Relaxed structures: MgGa2Te4

In MgGa2Te4, a fraction x of the Ga atoms was replaced by Al. Every composition used one cell of 14 atoms with 4 of these sites, and the atoms and the lattice relaxed.

MgGa2Te4 (C2), relaxed in HSE06 (VASP):
{"group": "C2", "cell": {"a": 8.778, "b": 11.831, "c": 6.206, "beta": 134.99}, "sites": [["Ga", "2a", 0, 0.4999, 0], ["Ga", "2b", 0, 0.75, 0.5], ["Mg", "2a", 0, 0.0001, 0], ["Te", "4c", 0.23, 0.3643, 0.4763], ["Te", "4c", 0.2461, 0.6357, 0.0162]]}

MgGa2Te4 (C2), relaxed in PBEsol (VASP):
{"group": "C2", "cell": {"a": 8.657, "b": 11.734, "c": 6.125, "beta": 134.95}, "sites": [["Ga", "2a", 0, 0.5, 0], ["Ga", "2b", 0, 0.25, 0.5], ["Mg", "2a", 0, 0.0001, 0], ["Te", "4c", 0.2228, 0.6388, 0.4756], ["Te", "4c", 0.2474, 0.8611, 0.9706]]}

Mg2AlGa3Te8 (C2), relaxed in PBEsol (VASP):
{"group": "C2", "cell": {"a": 8.668, "b": 11.755, "c": 8.68, "beta": 90.0}, "sites": [["Al", "2a", 0, 0.5002, 0], ["Ga", "2b", 0, 0.9998, 0.5], ["Ga", "4c", 0.2495, 0.75, 0.2513], ["Mg", "2a", 0, 0.9986, 0], ["Mg", "2b", 0, 0.5011, 0.5], ["Te", "4c", 0.0128, 0.3628, 0.2385], ["Te", "4c", 0.0154, 0.8607, 0.7374], ["Te", "4c", 0.2375, 0.1387, 0.4849], ["Te", "4c", 0.2386, 0.638, 0.9874]]}

Mg2AlGa3Te8 (C2), relaxed in r2SCAN (VASP):
{"group": "C2", "cell": {"a": 8.797, "b": 11.833, "c": 8.802, "beta": 90.0}, "sites": [["Al", "2a", 0, 0.5002, 0], ["Ga", "2b", 0, 0.9996, 0.5], ["Ga", "4c", 0.2499, 0.7499, 0.2523], ["Mg", "2a", 0, 0.9989, 0], ["Mg", "2b", 0, 0.5011, 0.5], ["Te", "4c", 0.0062, 0.3661, 0.2384], ["Te", "4c", 0.0084, 0.8638, 0.7377], ["Te", "4c", 0.2376, 0.1356, 0.4905], ["Te", "4c", 0.2385, 0.6346, 0.9949]]}

MgAlGaTe4 (C2), relaxed in HSE06 (VASP):
{"group": "C2", "cell": {"a": 8.796, "b": 11.836, "c": 6.219, "beta": 134.99}, "sites": [["Al", "2a", 0, 0.5, 0], ["Ga", "2b", 0, 0.25, 0.5], ["Mg", "2a", 0, 0, 0], ["Te", "4c", 0.2312, 0.6345, 0.9869], ["Te", "4c", 0.2442, 0.3655, 0.4753]]}

MgAlGaTe4 (C2), relaxed in PBEsol (VASP):
{"group": "C2", "cell": {"a": 8.68, "b": 11.774, "c": 6.141, "beta": 134.96}, "sites": [["Al", "2a", 0, 0.5, 0], ["Ga", "2b", 0, 0.25, 0.5], ["Mg", "2a", 0, 0.0001, 0], ["Te", "4c", 0.2249, 0.6377, 0.4762], ["Te", "4c", 0.2489, 0.8622, 0.9742]]}

MgAlGaTe4 (C2), relaxed in r2SCAN (VASP):
{"group": "C2", "cell": {"a": 8.808, "b": 11.837, "c": 6.23, "beta": 134.98}, "sites": [["Al", "2a", 0, 0.5, 0], ["Ga", "2b", 0, 0.2499, 0.5], ["Mg", "2a", 0, 0, 0], ["Te", "4c", 0.2316, 0.6345, 0.9872], ["Te", "4c", 0.2444, 0.3656, 0.476]]}

Mg2Al3GaTe8 (C2), relaxed in PBEsol (VASP):
{"group": "C2", "cell": {"a": 8.698, "b": 11.749, "c": 8.706, "beta": 90.01}, "sites": [["Al", "2b", 0, 0.4998, 0.5], ["Al", "4c", 0.2498, 0.75, 0.2496], ["Ga", "2a", 0, 0.0002, 0], ["Mg", "4c", 0.2499, 0.2499, 0.2499], ["Te", "4c", 0.0118, 0.8878, 0.2624], ["Te", "4c", 0.012, 0.3879, 0.7624], ["Te", "4c", 0.237, 0.6121, 0.0118], ["Te", "4c", 0.2378, 0.1123, 0.5121]]}

MgAl2Te4 (C2), relaxed in HSE06 (VASP):
{"group": "C2", "cell": {"a": 8.815, "b": 11.794, "c": 6.233, "beta": 135.0}, "sites": [["Al", "2a", 0, 0.5, 0], ["Al", "2b", 0, 0.25, 0.5], ["Mg", "2a", 0, 0, 0], ["Te", "4c", 0.2325, 0.6348, 0.9898], ["Te", "4c", 0.2427, 0.3652, 0.4752]]}

MgAl2Te4 (C2), relaxed in PBEsol (VASP):
{"group": "C2", "cell": {"a": 8.713, "b": 11.725, "c": 6.163, "beta": 134.98}, "sites": [["Al", "2a", 0, 0.5, 0], ["Al", "2b", 0, 0.25, 0.5], ["Mg", "2a", 0, 0.0001, 0], ["Te", "4c", 0.2259, 0.6379, 0.476], ["Te", "4c", 0.25, 0.8621, 0.9761]]}

MgAl2Te4 (C2), relaxed in r2SCAN (VASP):
{"group": "C2", "cell": {"a": 8.823, "b": 11.824, "c": 6.24, "beta": 134.99}, "sites": [["Al", "2a", 0, 0.5, 0], ["Al", "2b", 0, 0.25, 0.5], ["Mg", "2a", 0, 0, 0], ["Te", "4c", 0.2327, 0.6346, 0.9896], ["Te", "4c", 0.2432, 0.3654, 0.4758]]}
